Relaxed point defects in Ag2CdSnSe3S (P1)

Each is one defect in a periodic cell, named by the atoms that it adds and removes. Nearby atoms may have rearranged, and its site needn't be the most stable one. Unless it was free, the lattice is the bulk crystal's, which may come from another functional.

Se in place of one Ag atom (Ag11Cd6S6Se19Sn6, charge +1), loosely relaxed in r2SCAN+rVV10:
48
Lattice="2.9972 -9.2002 -5.7672 -3.0236 9.2084 -5.7941 11.8831 -0.0527 0.0284" pbc="T T T"
Se 10.354 1.507 -10.454
Se 4.489 1.428 -10.282
Se 1.527 -1.872 -10.037
Se 7.394 -1.735 -9.929
Cd 8.867 0.164 -8.781
Cd 2.925 0.154 -8.624
Ag -0.534 3.031 -8.642
Ag 5.486 3.024 -8.48
Ag 5.526 -3.096 -8.435
Ag 11.36 -3.129 -8.382
Se 7.386 -4.5 -7.163
Se 13.272 -4.491 -7.152
S 4.467 -1.285 -7.164
S 10.393 -1.223 -7.216
Se 7.344 1.624 -7.197
Se 1.311 1.66 -7.237
S -1.5 4.773 -7.192
S 4.446 4.837 -7.166
Ag 3.315 2.93 -5.985
Se -2.419 8.662 -6.008
Ag 3.412 -3.175 -5.912
Ag 9.301 -3.053 -5.948
Ag 9.314 2.866 -5.883
Sn 0.021 0.03 -5.752
Sn 6.007 0.011 -5.75
Sn 0.14 5.964 -5.848
Sn 6.032 -6.109 -5.726
Sn 11.824 -6.053 -5.722
Sn 5.902 6.069 -5.655
Se 1.57 -1.579 -4.532
Se 7.486 4.491 -4.469
Se 7.544 -1.546 -4.409
Se 1.563 4.439 -4.422
Se 4.473 -4.813 -4.184
Se 10.286 -4.731 -4.185
Se 4.412 1.312 -4.246
Se 10.379 1.261 -4.131
Cd 11.936 -3.097 -2.953
Cd 5.817 3.116 -2.951
Cd 5.932 -3.009 -2.939
Cd -0.125 3.126 -2.84
Ag 2.618 -0.063 -2.703
Ag 8.521 0.008 -2.545
Se 4.432 -1.496 -1.38
Se 10.396 -1.548 -1.353
S 1.577 1.804 -1.424
S 7.357 1.814 -1.379
Ag 6.402 -0.129 -0.148

Se in place of one Ag atom (Ag11Cd6S6Se19Sn6, charge +2, atomic moments summing to 0.7 μB), loosely relaxed in r2SCAN+rVV10:
48
Lattice="2.9972 -9.2002 -5.7672 -3.0236 9.2084 -5.7941 11.8831 -0.0527 0.0284" pbc="T T T"
Se 4.533 1.431 -10.275
Se 10.48 1.376 -10.303
Se 7.326 -1.725 -10.069
Se 1.407 -1.724 -9.996
Cd 2.913 0.045 -8.721
Cd 8.835 -0.002 -8.726
Ag 5.54 -3.085 -8.453
Ag 11.439 -3.129 -8.451
Ag -0.404 2.999 -8.51
Ag 5.456 3.031 -8.423
Se 7.389 -4.488 -7.179
S 4.489 -1.274 -7.173
Se 1.453 1.629 -7.187
Se 7.379 1.622 -7.226
S -1.526 4.76 -7.202
S 4.397 4.865 -7.179
Se 1.448 -4.398 -7.124
S 10.453 -1.289 -7.144
Ag 3.544 -3.174 -5.908
Ag 9.385 -3.181 -5.926
Ag 3.423 2.948 -5.899
Sn 11.988 -6.167 -5.764
Sn 6.015 0.032 -5.777
Sn 0.064 0.069 -5.755
Ag 9.294 2.868 -5.832
Sn 5.937 6.122 -5.76
Sn 6.103 -6.083 -5.682
Sn -0.094 6.053 -5.722
Se 1.573 -1.717 -4.451
Se 7.575 -1.57 -4.524
Se 1.554 4.547 -4.518
Se 7.459 4.518 -4.501
Se 10.352 -4.936 -4.237
Se 4.446 1.26 -4.208
Se 4.496 -4.827 -4.144
Se 10.433 1.257 -4.102
Cd 5.993 -2.995 -3.039
Cd 5.813 3.133 -2.992
Cd 11.745 -3.202 -2.876
Cd -0.106 3.25 -2.945
Ag 8.46 -0.046 -2.632
Se 2.272 -0.346 -2.424
Se 4.244 -1.45 -1.467
Se 10.319 -1.504 -1.45
S 7.461 1.842 -1.474
S 1.434 1.95 -1.285
Ag 0.414 -0.107 -0.272
Ag 6.402 -0.019 -0.213

Se in place of one Cd atom (Ag12Cd5S6Se19Sn6, charge +2), relaxed in r2SCAN+rVV10:
48
Lattice="2.9972 -9.2002 -5.7672 -3.0236 9.2084 -5.7941 11.8831 -0.0527 0.0284" pbc="T T T"
Se 10.465 1.409 -10.275
Se 4.521 1.483 -10.257
Se 1.45 -1.656 -10
Se 7.369 -1.74 -9.995
Cd 8.859 0.008 -8.69
Cd 2.928 0.12 -8.672
Ag 5.575 -3.072 -8.476
Ag 11.451 -3.042 -8.53
Ag -0.443 3.058 -8.514
Ag 5.505 3.066 -8.418
Se 7.36 -4.535 -7.202
Se 13.296 -4.489 -7.198
S 4.485 -1.28 -7.191
Se 7.359 1.592 -7.207
Se 1.377 1.653 -7.173
S -1.52 4.82 -7.181
S 10.415 -1.327 -7.112
S 4.361 4.808 -7.126
Ag 9.323 -3.24 -5.94
Ag 3.384 -3.115 -5.94
Ag 3.329 2.94 -5.888
Ag 9.249 2.921 -5.884
Sn 0.073 0.004 -5.751
Sn 6.017 -0.019 -5.76
Sn -0.084 6.175 -5.785
Sn 11.928 -6.23 -5.722
Sn 6.035 -6.119 -5.72
Sn 5.915 6.103 -5.741
Se 7.529 -1.653 -4.513
Se 1.542 -1.641 -4.48
Se 7.457 4.511 -4.485
Se 1.404 4.462 -4.338
Se 10.399 -4.877 -4.21
Se 4.412 -4.82 -4.25
Se 4.466 1.289 -4.212
Se 10.36 1.33 -4.174
Cd 5.911 -3.056 -2.975
Cd 11.808 -3.079 -2.893
Cd 5.874 3.108 -2.927
Se -0.055 3.208 -2.816
Ag 2.703 -0.095 -2.72
Ag 8.511 -0.08 -2.738
Se 4.453 -1.528 -1.365
Se 10.304 -1.523 -1.4
S 1.601 1.684 -1.43
S 7.472 1.74 -1.446
Ag 0.374 -0.09 -0.227
Ag 6.35 -0.058 -0.144

Se in place of one Cd atom (Ag12Cd5S6Se19Sn6, charge +1, atomic moments summing to 0.7 μB), relaxed in r2SCAN+rVV10:
48
Lattice="2.9972 -9.2002 -5.7672 -3.0236 9.2084 -5.7941 11.8831 -0.0527 0.0284" pbc="T T T"
Se 10.448 1.396 -10.267
Se 4.566 1.464 -10.219
Se 7.367 -1.751 -9.992
Se 1.479 -1.732 -9.983
Cd 8.836 0.026 -8.687
Cd 2.954 0.061 -8.695
Ag 11.47 -3.137 -8.467
Ag -0.444 3.029 -8.504
Ag 5.608 -3.139 -8.442
Ag 5.476 3.082 -8.383
Se 7.377 -4.586 -7.158
S 4.512 -1.318 -7.172
S 10.415 -1.347 -7.16
Se 1.41 1.614 -7.202
Se 7.343 1.599 -7.182
S -1.469 4.866 -7.229
Se 1.414 -4.37 -7.077
S 4.351 4.833 -7.094
Ag 9.28 2.98 -5.962
Ag 9.332 -3.228 -5.925
Ag 3.478 -3.147 -5.852
Ag 3.37 2.891 -5.897
Sn 0.097 -0.043 -5.799
Sn -0.01 6.203 -5.816
Sn 6.01 -6.224 -5.745
Sn 11.955 -6.188 -5.704
Sn 6.015 -0.031 -5.732
Sn 5.936 6.11 -5.732
Se 1.589 -1.615 -4.462
Se 7.541 -1.65 -4.484
Se 7.462 4.493 -4.486
Se 1.409 4.48 -4.414
Se 10.337 1.243 -4.3
Se 4.483 -4.872 -4.191
Se 10.384 -4.875 -4.177
Se 4.449 1.255 -4.18
Se -0.46 3.443 -3.252
Cd 5.908 -3.044 -2.961
Cd 11.82 -3.06 -2.918
Cd 5.871 3.089 -2.928
Ag 8.533 -0.095 -2.674
Ag 2.526 0.03 -2.638
Se 10.351 -1.515 -1.366
Se 4.426 -1.442 -1.444
S 1.445 1.801 -1.386
S 7.505 1.762 -1.434
Ag 0.462 -0.104 -0.186
Ag 6.356 -0.058 -0.159

Se in place of one Sn atom (Ag12Cd6S6Se19Sn5, charge +2), loosely relaxed in r2SCAN+rVV10:
48
Lattice="2.9972 -9.2002 -5.7672 -3.0236 9.2084 -5.7941 11.8831 -0.0527 0.0284" pbc="T T T"
Se 4.438 1.583 -10.382
Se 10.468 1.431 -10.268
Se 7.398 -1.754 -9.956
Se 1.415 -1.709 -10.023
Cd 2.91 0.063 -8.75
Cd 8.866 0.061 -8.686
Ag 5.51 3.007 -8.547
Ag -0.4 3.053 -8.491
Ag 5.695 -3.139 -8.388
Ag 11.51 -3.149 -8.422
Se 1.454 -4.491 -7.172
S 4.501 -1.296 -7.225
S 10.435 -1.321 -7.184
Se 1.419 1.598 -7.208
Se 7.325 1.614 -7.209
S -1.455 4.824 -7.183
S 4.471 4.786 -7.191
Se 7.349 -4.606 -6.978
Ag 3.383 -3.106 -5.892
Ag 9.336 -3.115 -5.871
Ag 3.248 3.039 -5.908
Ag 9.253 2.961 -5.883
Se 5.923 -6.126 -5.79
Sn 0.056 -0.001 -5.763
Sn 5.958 0.015 -5.761
Sn 11.969 -6.168 -5.732
Sn 0.016 6.147 -5.732
Sn 5.944 6.077 -5.716
Se 7.49 -1.604 -4.482
Se 1.579 -1.603 -4.444
Se 7.433 4.479 -4.41
Se 1.541 4.568 -4.433
Se 4.448 -4.872 -4.269
Se 10.397 -4.834 -4.215
Se 4.396 1.348 -4.245
Se 10.35 1.265 -4.219
Cd -0.117 3.139 -2.967
Cd 5.941 -3.069 -2.933
Cd 11.869 -3.099 -2.885
Cd 5.854 3.041 -2.867
Ag 8.552 -0.071 -2.673
Ag 2.653 -0.036 -2.667
S 1.408 1.655 -1.54
Se 4.427 -1.506 -1.425
Se 10.343 -1.537 -1.387
S 7.459 1.718 -1.366
Ag 0.377 -0.092 -0.223
Ag 6.324 -0.122 -0.115

Se in place of one Sn atom (Ag12Cd6S6Se19Sn5, charge +1, atomic moments summing to 0.7 μB), loosely relaxed in r2SCAN+rVV10:
48
Lattice="2.9972 -9.2002 -5.7672 -3.0236 9.2084 -5.7941 11.8831 -0.0527 0.0284" pbc="T T T"
Se 4.484 1.527 -10.354
Se 10.444 1.431 -10.257
Se 7.388 -1.776 -9.965
Se 1.446 -1.721 -10.015
Cd 2.93 0.061 -8.751
Cd 8.845 0.037 -8.698
Ag 11.52 -3.14 -8.462
Ag 5.527 3.009 -8.543
Ag -0.367 3.067 -8.519
Ag 5.656 -3.161 -8.383
Se 13.322 -4.57 -7.159
S 4.504 -1.296 -7.22
S 10.44 -1.321 -7.203
Se 1.43 1.601 -7.219
Se 7.326 1.593 -7.203
S -1.455 4.821 -7.19
S 4.462 4.781 -7.193
Se 7.369 -4.586 -6.996
Ag 3.346 -3.094 -5.925
Ag 9.35 -3.094 -5.858
Ag 3.273 3.017 -5.891
Ag 9.218 2.982 -5.897
Se 5.942 -6.128 -5.763
Sn 0.046 0.015 -5.78
Sn 11.956 -6.166 -5.729
Sn 5.958 0.007 -5.75
Sn 0.021 6.13 -5.735
Sn 5.937 6.083 -5.736
Se 1.556 -1.587 -4.466
Se 7.482 -1.603 -4.478
Se 1.53 4.543 -4.434
Se 7.417 4.477 -4.425
Se 4.433 -4.809 -4.277
Se 10.399 -4.829 -4.212
Se 4.403 1.331 -4.222
Se 10.349 1.281 -4.241
Cd 5.938 -3.06 -2.919
Cd 11.874 -3.087 -2.884
Cd -0.098 3.103 -2.942
Cd 5.842 3.056 -2.857
Ag 8.554 -0.052 -2.682
Ag 2.631 -0.04 -2.671
S 1.446 1.688 -1.477
Se 4.425 -1.512 -1.407
Se 10.338 -1.535 -1.391
S 7.454 1.722 -1.372
Ag 0.377 -0.085 -0.184
Ag 6.33 -0.119 -0.113

Ag in place of one S atom (Ag13Cd6S5Se18Sn6, charge +1), loosely relaxed in r2SCAN+rVV10:
48
Lattice="2.9972 -9.2002 -5.7672 -3.0236 9.2084 -5.7941 11.8831 -0.0527 0.0284" pbc="T T T"
Ag 11.782 -0.332 -11.245
Se 4.543 1.563 -10.284
Se 10.352 1.599 -10.127
Se 7.389 -1.802 -9.965
Se 1.573 -1.681 -9.933
Cd 3.042 0.157 -8.727
Cd 8.855 -0.106 -8.634
Ag 11.64 -3.162 -8.53
Ag 5.515 3.082 -8.457
Ag -0.249 3.311 -8.5
Ag 5.567 -3.12 -8.339
Se 1.362 1.608 -7.279
Se 7.376 1.591 -7.261
S 10.489 -1.424 -7.217
S 4.486 -1.25 -7.161
Se 1.536 -4.619 -7.129
Se 7.326 -4.574 -7.074
S 4.463 4.806 -7.098
S -1.549 4.851 -7.1
Ag 3.209 -6.646 -6.307
Ag 3.169 3.002 -5.959
Sn 5.823 -6.356 -5.93
Ag 3.566 -3.165 -5.874
Ag 9.243 -3.132 -5.908
Ag 9.264 2.856 -5.887
Sn 0.059 -0.013 -5.836
Sn 6.01 0.041 -5.77
Sn 0.01 6.193 -5.798
Ag 9.393 -9.202 -5.737
Sn 11.782 -6.119 -5.709
Sn 5.971 6.063 -5.685
Se 1.452 -1.768 -4.649
Se 7.515 -1.55 -4.481
Se 1.525 4.606 -4.463
Se 7.504 4.449 -4.449
Se 4.459 1.444 -4.292
Se 10.32 -4.765 -4.171
Se 10.339 1.145 -4.218
Se 4.668 -4.731 -4.14
Ag 3.136 -0.534 -3.267
Cd -0.313 3.225 -3.333
Cd 5.817 3.201 -2.864
Cd 11.854 -3.07 -2.848
Cd 6.031 -2.939 -2.808
Ag 8.46 -0.044 -2.603
Se 10.275 -1.532 -1.411
S 7.398 1.773 -1.409
Se 4.486 -1.385 -1.304

Ag in place of one S atom (Ag13Cd6S5Se18Sn6, charge -1), relaxed in r2SCAN+rVV10:
48
Lattice="2.9972 -9.2002 -5.7672 -3.0236 9.2084 -5.7941 11.8831 -0.0527 0.0284" pbc="T T T"
Ag 10.965 -0.249 -11.371
Se 1.472 -1.302 -10.281
Se 7.341 -1.647 -10.118
Se 4.694 1.762 -9.995
Se 10.401 1.774 -10.004
Cd 8.903 -0.045 -8.732
Cd 3.167 0.115 -8.729
Ag 5.798 -3.138 -8.492
Ag 12.166 -3.121 -8.542
Ag 0.077 3.359 -8.391
Ag 5.938 3.341 -8.32
Se 1.712 -5.042 -7.571
S 10.508 -1.549 -7.413
S 4.526 -1.383 -7.201
Se 1.461 1.495 -7.242
Se 7.472 1.516 -7.167
S 4.295 4.701 -7.079
S -1.497 4.835 -7.127
Se 7.298 -4.671 -7.02
Ag 3.207 -3.342 -6.241
Sn 11.963 -6.096 -5.851
Ag 9.07 -3.007 -5.942
Sn 11.821 -0.144 -5.933
Ag 8.977 -9.13 -5.8
Sn 5.927 0.017 -5.788
Sn -0.018 6.235 -5.785
Ag 9.008 3.176 -5.749
Sn 5.82 6.011 -5.732
Sn 5.796 -6.304 -5.594
Ag 2.796 3.203 -5.646
Se 1.55 -1.688 -4.789
Se 10.434 1.376 -4.473
Se 10.472 -4.644 -4.377
Se 7.479 -1.473 -4.42
Se 4.451 1.511 -4.328
Se 7.387 4.644 -4.265
Se 4.514 -4.455 -4.239
Se 1.17 4.648 -4.204
Ag 2.558 0.129 -3.192
Cd 12.091 -3.082 -2.976
Cd 5.985 -2.88 -2.78
Ag 8.798 0.185 -2.844
Cd 0.572 2.053 -2.79
Cd 5.876 3.084 -2.719
Se 10.168 -1.792 -1.623
Se 4.257 -1.306 -1.505
S 7.488 1.632 -1.355
Ag 1.628 0.619 -0.684

Ag in place of one S atom (Ag13Cd6S5Se18Sn6, charge -3), loosely relaxed in r2SCAN+rVV10:
48
Lattice="2.9972 -9.2002 -5.7672 -3.0236 9.2084 -5.7941 11.8831 -0.0527 0.0284" pbc="T T T"
Se 1.413 -1.39 -10.224
Se 10.251 1.739 -10.059
Se 7.215 -1.755 -9.982
Se 4.611 1.648 -9.995
Cd 8.722 0.017 -8.758
Cd 2.945 0.093 -8.726
Ag 11.877 -3.127 -8.55
Ag 5.575 -3.355 -8.371
Ag -0.211 3.321 -8.396
Ag 5.731 3.257 -8.296
Se 13.434 -4.959 -7.464
S 10.443 -1.367 -7.432
S 4.508 -1.332 -7.237
Se 1.413 1.62 -7.187
S 4.228 4.848 -7.172
Se 7.463 1.637 -7.101
S -1.338 5.061 -7.057
Se 7.506 -4.539 -6.995
Ag 3.279 -3.333 -6.211
Ag 14.564 -8.953 -5.914
Sn 5.938 -6.394 -5.909
Ag 9.312 -2.96 -5.911
Sn 11.776 -0.03 -5.901
Ag 9.086 -9.179 -5.778
Sn 11.855 -5.963 -5.785
Sn 5.917 0.067 -5.819
Ag 9.369 3.199 -5.825
Ag 2.727 3.545 -5.706
Sn 5.767 6.094 -5.732
Sn 0.416 6.197 -5.492
Se 1.391 -1.744 -4.83
Se 7.448 -1.497 -4.512
Se 4.424 1.695 -4.549
Se 7.394 4.592 -4.459
Se 4.489 -4.758 -4.352
Se 10.371 1.319 -4.313
Se 10.407 -4.596 -4.169
Se 1.194 3.959 -3.71
Ag 2.806 -0.041 -3.535
Cd 5.809 -2.958 -3.049
Cd 12.022 -2.977 -2.767
Ag 8.57 0.096 -2.766
Cd 5.873 3.132 -2.826
Cd 0.587 1.678 -2.455
Se 4.434 -1.167 -1.696
Se 10.169 -1.586 -1.433
S 7.421 1.74 -1.325
Ag 2.247 0.077 -0.859

Ag in place of one S atom (Ag13Cd6S5Se18Sn6, charge -2, atomic moments summing to 0.6 μB), loosely relaxed in r2SCAN+rVV10:
48
Lattice="2.9972 -9.2002 -5.7672 -3.0236 9.2084 -5.7941 11.8831 -0.0527 0.0284" pbc="T T T"
Se 1.416 -1.375 -10.313
Se 10.31 1.722 -10.128
Se 7.223 -1.718 -9.998
Se 4.597 1.667 -9.942
Cd 8.777 0.032 -8.781
Cd 2.913 0.067 -8.721
Ag 11.959 -3.111 -8.572
Ag 5.579 -3.327 -8.405
Ag -0.22 3.283 -8.39
Ag 5.803 3.287 -8.265
Se 13.465 -4.972 -7.476
S 10.464 -1.396 -7.441
S 4.478 -1.353 -7.248
Se 1.396 1.589 -7.181
S 4.257 4.854 -7.156
Se 7.49 1.62 -7.111
Se 7.458 -4.575 -7.013
S -1.363 4.996 -7.039
Ag 3.222 -3.31 -6.17
Ag 9.296 -2.981 -5.924
Sn 11.775 -0.068 -5.883
Sn 5.905 0.056 -5.854
Sn 5.962 -6.331 -5.795
Sn 11.863 -5.989 -5.814
Ag 9.379 3.136 -5.751
Ag 2.726 3.509 -5.735
Sn 5.782 6.122 -5.724
Sn 0.391 6.173 -5.526
Se 1.408 -1.716 -4.742
Se 4.435 1.693 -4.558
Se 7.445 -1.497 -4.549
Se 7.404 4.622 -4.453
Se 4.476 -4.74 -4.324
Se 10.421 -4.619 -4.209
Se 10.424 1.288 -4.239
Se 1.201 3.994 -3.764
Ag 2.791 0.035 -3.487
Cd 5.863 -2.943 -3.033
Cd 12.022 -3.041 -2.754
Ag 8.487 0.157 -2.814
Cd 5.888 3.132 -2.844
Cd 0.626 1.813 -2.414
Se 4.348 -1.221 -1.715
Se 10.11 -1.608 -1.548
S 7.369 1.725 -1.303
Ag 2.335 0.286 -0.73
Ag 11.531 0.106 -0.195
Ag 5.969 -0.003 -0.03

Ag in place of one Se atom (Ag13Cd6S6Se17Sn6, charge +1), loosely relaxed in r2SCAN+rVV10:
48
Lattice="2.9972 -9.2002 -5.7672 -3.0236 9.2084 -5.7941 11.8831 -0.0527 0.0284" pbc="T T T"
Ag 3.424 0.208 -11.199
Se 10.46 1.46 -10.335
Se 1.551 -1.672 -10.129
Se 7.385 -1.776 -9.972
Cd 8.935 -0.01 -8.801
Ag -0.462 3.124 -8.588
Ag 5.559 -3.195 -8.47
Ag 11.486 -3.121 -8.501
Cd 2.827 -0.099 -8.383
Ag 5.97 3.397 -8.139
Se 7.339 1.457 -7.287
S 10.488 -1.282 -7.224
Se 1.371 1.683 -7.207
S -1.584 4.824 -7.219
Se 7.321 -4.569 -7.08
Se 13.279 -4.505 -7.123
S 4.536 -1.392 -7.123
S 4.354 4.838 -7.072
Ag 9.255 -3.104 -6.049
Ag 9.196 2.872 -5.99
Ag 3.358 2.881 -5.872
Sn 0.033 6.006 -5.859
Ag 3.417 -3.25 -5.831
Sn 11.908 -6.15 -5.733
Sn 0.038 0.047 -5.741
Sn 6 -0.022 -5.705
Sn 5.958 6.129 -5.737
Sn 6.148 -6.365 -5.606
Se 1.589 -1.54 -4.485
Se 7.607 -1.54 -4.458
Se 1.504 4.479 -4.499
Se 7.464 4.49 -4.497
Se 10.36 -4.736 -4.28
Se 4.554 -4.876 -4.166
Se 4.451 1.274 -4.161
Se 10.288 1.28 -4.224
Cd 6.067 -3.096 -3.068
Cd -0.228 3.178 -2.987
Cd 11.831 -2.991 -2.948
Cd 5.8 3.189 -2.906
Ag 2.472 0.063 -2.602
Ag 8.481 0.018 -2.538
Se 4.397 -1.551 -1.518
S 1.453 1.984 -1.497
Se 10.347 -1.473 -1.372
S 7.31 1.789 -1.314
Ag 6.427 -0.26 -0.27
Ag 0.52 0.023 -0.302

Ag in place of one Se atom (Ag13Cd6S6Se17Sn6, charge -1), loosely relaxed in r2SCAN+rVV10:
48
Lattice="2.9972 -9.2002 -5.7672 -3.0236 9.2084 -5.7941 11.8831 -0.0527 0.0284" pbc="T T T"
Se 4.377 1.491 -10.384
Se 7.376 -1.687 -10.126
Se 10.435 1.345 -10.138
Se 1.506 -1.726 -9.976
Cd 2.946 0.113 -8.7
Ag 11.55 -3.189 -8.62
Ag 5.453 -2.763 -8.642
Cd 8.805 -0.078 -8.607
Ag 5.386 2.965 -8.531
Ag -0.539 2.969 -8.283
Cd 8.889 -5.35 -8.163
S 10.553 -1.307 -7.196
Se 7.249 1.517 -7.205
S 4.367 4.783 -7.212
Se 13.285 -4.601 -7.117
Se 1.496 1.672 -7.116
S -1.56 4.861 -7.073
S 4.356 -1.317 -7.011
Ag 7.31 -3.716 -6.657
Ag 9.936 -3.51 -6.242
Sn 5.894 -5.935 -5.886
Ag 9.212 2.849 -5.932
Sn 5.907 6.061 -5.823
Sn 11.985 -6.317 -5.731
Ag 3.311 -3.247 -5.733
Sn 0.104 0.044 -5.736
Ag 3.458 2.938 -5.741
Sn 0.044 6.129 -5.745
Sn 5.889 0.031 -5.632
Se 7.383 -1.801 -4.639
Se 7.397 4.441 -4.587
Se 1.578 -1.555 -4.408
Se 1.542 4.54 -4.384
Se 10.465 -4.957 -4.165
Se 10.342 1.26 -4.215
Se 4.277 -4.953 -4.045
Se 4.689 1.512 -3.943
Cd 5.755 -3.111 -2.949
Cd 11.872 -3.092 -2.913
Cd -0.086 3.067 -2.879
Ag 8.424 -0.161 -2.784
Ag 2.682 0.182 -2.779
S 7.486 1.805 -1.552
Se 10.275 -1.54 -1.473
Se 4.371 -1.464 -1.423
S 1.368 1.685 -1.341
Ag 6.285 0.051 -0.248
Ag 0.279 -0.19 -0.123

Ag in place of one Se atom (Ag13Cd6S6Se17Sn6, charge -3), loosely relaxed in r2SCAN+rVV10:
48
Lattice="2.9972 -9.2002 -5.7672 -3.0236 9.2084 -5.7941 11.8831 -0.0527 0.0284" pbc="T T T"
Ag 6.164 0.032 -11.507
Se 4.213 1.663 -10.431
Se 7.561 -1.655 -10.057
Se 1.388 -1.567 -9.959
Se 10.539 1.698 -10.045
Ag 2.682 3.334 -8.925
Cd 2.93 0.153 -8.651
Ag 5.55 3.171 -8.659
Cd 9.051 0.01 -8.622
Ag 5.92 -3.114 -8.443
Ag 11.641 -2.985 -8.301
Ag 0.038 3.367 -8.33
Se 7.239 1.52 -7.359
S 4.585 -1.3 -7.346
S 4.45 4.995 -7.31
Se 13.34 -4.703 -7.246
Se 7.565 -4.66 -7.12
S 10.306 -1.415 -6.992
Se 1.318 1.404 -6.977
S -1.487 4.836 -6.995
Ag 3.772 -3.587 -6.35
Sn 5.463 -5.797 -5.991
Ag 8.86 3.064 -5.982
Ag 3.147 3.226 -6.044
Sn 6.02 6.108 -5.862
Sn 5.941 -0.032 -5.769
Sn 11.933 -6.15 -5.699
Sn -0.036 6.21 -5.596
Ag 8.844 -2.875 -5.549
Sn 11.897 -0.359 -5.29
Se 2.476 -2.22 -4.437
Se 10.085 1.399 -4.41
Se 4.448 1.519 -4.392
Se 7.491 4.655 -4.353
Se 1.439 4.581 -4.304
Se 10.495 -4.651 -4.226
Se 6.914 -1.725 -4.143
Cd 4.558 -3.451 -3.205
Cd 12.284 -3.025 -3.015
Cd -0.156 2.838 -3.026
Ag 8.662 -0.201 -2.867
Ag 2.85 -0.135 -2.902
Cd 6.024 3.009 -2.876
S 1.514 1.514 -1.66
Se 10.523 -1.565 -1.531
S 7.552 1.607 -1.331
Se 4.474 -1.536 -1.216
Ag 0.182 0.091 -0.074

Ag in place of one Cd atom (Ag13Cd5S6Se18Sn6, charge -1), relaxed in r2SCAN+rVV10:
48
Lattice="2.9972 -9.2002 -5.7672 -3.0236 9.2084 -5.7941 11.8831 -0.0527 0.0284" pbc="T T T"
Se 10.432 1.433 -10.271
Se 4.511 1.435 -10.246
Se 1.466 -1.76 -10.007
Se 7.403 -1.785 -9.967
Cd 2.884 0.043 -8.706
Cd 8.834 0.047 -8.71
Ag 5.479 -3.129 -8.47
Ag 5.506 3.036 -8.463
Ag -0.441 3.062 -8.492
Ag 11.47 -3.133 -8.431
Se 13.301 -4.564 -7.192
Se 7.354 -4.548 -7.167
S 4.467 -1.302 -7.167
S 10.392 -1.318 -7.18
Se 1.385 1.599 -7.197
Se 7.344 1.596 -7.171
S 4.447 4.84 -7.174
S -1.495 4.871 -7.194
Ag 3.363 -3.206 -5.952
Ag 9.328 -3.201 -5.923
Ag 9.353 2.915 -5.908
Ag 3.334 2.97 -5.922
Sn 5.996 -6.196 -5.756
Sn 0.054 6.114 -5.753
Sn 11.967 -6.127 -5.743
Sn -0.003 0.017 -5.74
Sn 5.978 -0.014 -5.744
Sn 5.966 6.114 -5.745
Se 1.555 -1.591 -4.505
Se 7.497 -1.621 -4.478
Se 1.523 4.499 -4.506
Se 7.476 4.491 -4.492
Se 4.477 -4.829 -4.208
Se 10.4 -4.839 -4.177
Se 4.427 1.306 -4.205
Se 10.393 1.286 -4.172
Cd 5.899 -3.021 -2.919
Cd 11.849 -3.031 -2.905
Cd 5.872 3.111 -2.916
Ag -0.087 3.159 -2.949
Ag 2.519 -0.004 -2.674
Ag 8.522 -0.016 -2.692
Se 4.388 -1.457 -1.425
Se 10.342 -1.479 -1.381
S 1.465 1.816 -1.422
S 7.433 1.759 -1.37
Ag 0.466 -0.078 -0.164
Ag 6.365 -0.143 -0.144

Ag in place of one Sn atom (Ag13Cd6S6Se18Sn5, charge -3), relaxed in r2SCAN+rVV10:
48
Lattice="2.9972 -9.2002 -5.7672 -3.0236 9.2084 -5.7941 11.8831 -0.0527 0.0284" pbc="T T T"
Se 4.619 1.429 -10.195
Se 10.431 1.455 -10.236
Se 7.401 -1.741 -10.054
Se 1.464 -1.68 -9.971
Cd 8.824 0.016 -8.716
Cd 3.034 0.11 -8.727
Ag 11.5 -3.13 -8.479
Ag -0.421 3.175 -8.501
Ag 5.611 -3.099 -8.423
Ag 5.47 3.033 -8.422
Se 13.327 -4.585 -7.188
Se 7.403 -4.466 -7.151
S 10.431 -1.308 -7.186
Se 1.392 1.626 -7.234
Se 7.349 1.551 -7.157
S 4.415 4.841 -7.159
S 4.44 -1.348 -7.104
S -1.558 4.907 -7.135
Ag 9.329 -3.197 -5.998
Ag 3.499 -3.32 -5.871
Ag 9.307 2.91 -5.931
Ag 3.333 2.952 -5.889
Ag 6.069 -6.225 -5.768
Sn 0.068 0.021 -5.78
Sn 5.958 6.083 -5.755
Sn -0.001 6.189 -5.751
Sn 11.943 -6.154 -5.736
Sn 5.975 -0.054 -5.717
Se 1.562 -1.683 -4.612
Se 7.479 4.467 -4.508
Se 1.473 4.561 -4.465
Se 7.461 -1.668 -4.424
Se 10.395 -4.835 -4.188
Se 10.334 1.234 -4.235
Se 4.449 1.292 -4.18
Se 4.478 -4.892 -4.138
Cd 5.742 -3.074 -2.921
Cd 11.856 -3.027 -2.937
Cd -0.038 3.003 -2.901
Cd 5.776 3.222 -2.872
Ag 2.45 -0.08 -2.777
Ag 8.493 -0.09 -2.655
S 1.508 1.728 -1.486
S 7.471 1.793 -1.451
Se 10.355 -1.507 -1.377
Se 4.368 -1.409 -1.387
Ag 0.458 -0.058 -0.218
Ag 6.318 0.021 -0.081
